Relaxed structures: Sr4N2HBr

In Sr4N2HBr, every N atom was replaced by P or As. Each began in the structure of Sr4N2HBr, and the atoms and the lattice relaxed within its symmetry.

Sr4N2HBr (R-3m), relaxed in TPSS (VASP):
{"group": "R-3m", "cell": {"a": 3.886, "c": 40.976}, "sites": [["Br", "3b", 0, 0, 0.5], ["H", "3a", 0, 0, 0], ["N", "6c", 0, 0, 0.2573], ["Sr", "6c", 0, 0, 0.109], ["Sr", "6c", 0, 0, 0.3762]]}

Sr4N2HBr (R-3m), relaxed in MS1 (VASP):
{"group": "R-3m", "cell": {"a": 3.895, "c": 41.26}, "sites": [["Br", "3b", 0, 0, 0.5], ["H", "3a", 0, 0, 0], ["N", "6c", 0, 0, 0.2569], ["Sr", "6c", 0, 0, 0.109], ["Sr", "6c", 0, 0, 0.377]]}

Sr4N2HBr (R-3m), relaxed in optB88-vdW (CP2K):
{"group": "R-3m", "cell": {"a": 3.888, "c": 40.992}, "sites": [["Br", "3b", 0, 0, 0.5], ["H", "3a", 0, 0, 0], ["N", "6c", 0, 0, 0.2571], ["Sr", "6c", 0, 0, 0.1093], ["Sr", "6c", 0, 0, 0.3762]]}

Sr4P2HBr (R-3m), relaxed in PBEsol (our DFT code):
{"group": "R-3m", "cell": {"a": 4.381, "c": 40.34}, "sites": [["Br", "3b", 0, 0, 0.5], ["H", "3a", 0, 0, 0], ["P", "6c", 0, 0, 0.2575], ["Sr", "6c", 0, 0, 0.114], ["Sr", "6c", 0, 0, 0.3712]]}

Sr4As2HBr (R-3m), relaxed in PBEsol (our DFT code):
{"group": "R-3m", "cell": {"a": 4.482, "c": 39.982}, "sites": [["As", "6c", 0, 0, 0.2582], ["Br", "3b", 0, 0, 0.5], ["H", "3a", 0, 0, 0], ["Sr", "6c", 0, 0, 0.1145], ["Sr", "6c", 0, 0, 0.3696]]}

Sr4As2HBr (R-3m), relaxed in TPSS (VASP):
{"group": "R-3m", "cell": {"a": 4.547, "c": 40.858}, "sites": [["As", "6c", 0, 0, 0.2583], ["Br", "3b", 0, 0, 0.5], ["H", "3a", 0, 0, 0], ["Sr", "6c", 0, 0, 0.1139], ["Sr", "6c", 0, 0, 0.3699]]}

Sr4As2HBr (R-3m), relaxed in MS1 (VASP):
{"group": "R-3m", "cell": {"a": 4.552, "c": 41.724}, "sites": [["As", "6c", 0, 0, 0.2571], ["Br", "3b", 0, 0, 0.5], ["H", "3a", 0, 0, 0], ["Sr", "6c", 0, 0, 0.1143], ["Sr", "6c", 0, 0, 0.3718]]}

Sr4As2HBr (R-3m), relaxed in optB88-vdW (CP2K):
{"group": "R-3m", "cell": {"a": 4.536, "c": 40.937}, "sites": [["As", "6c", 0, 0, 0.2577], ["Br", "3b", 0, 0, 0.5], ["H", "3a", 0, 0, 0], ["Sr", "6c", 0, 0, 0.1145], ["Sr", "6c", 0, 0, 0.3703]]}
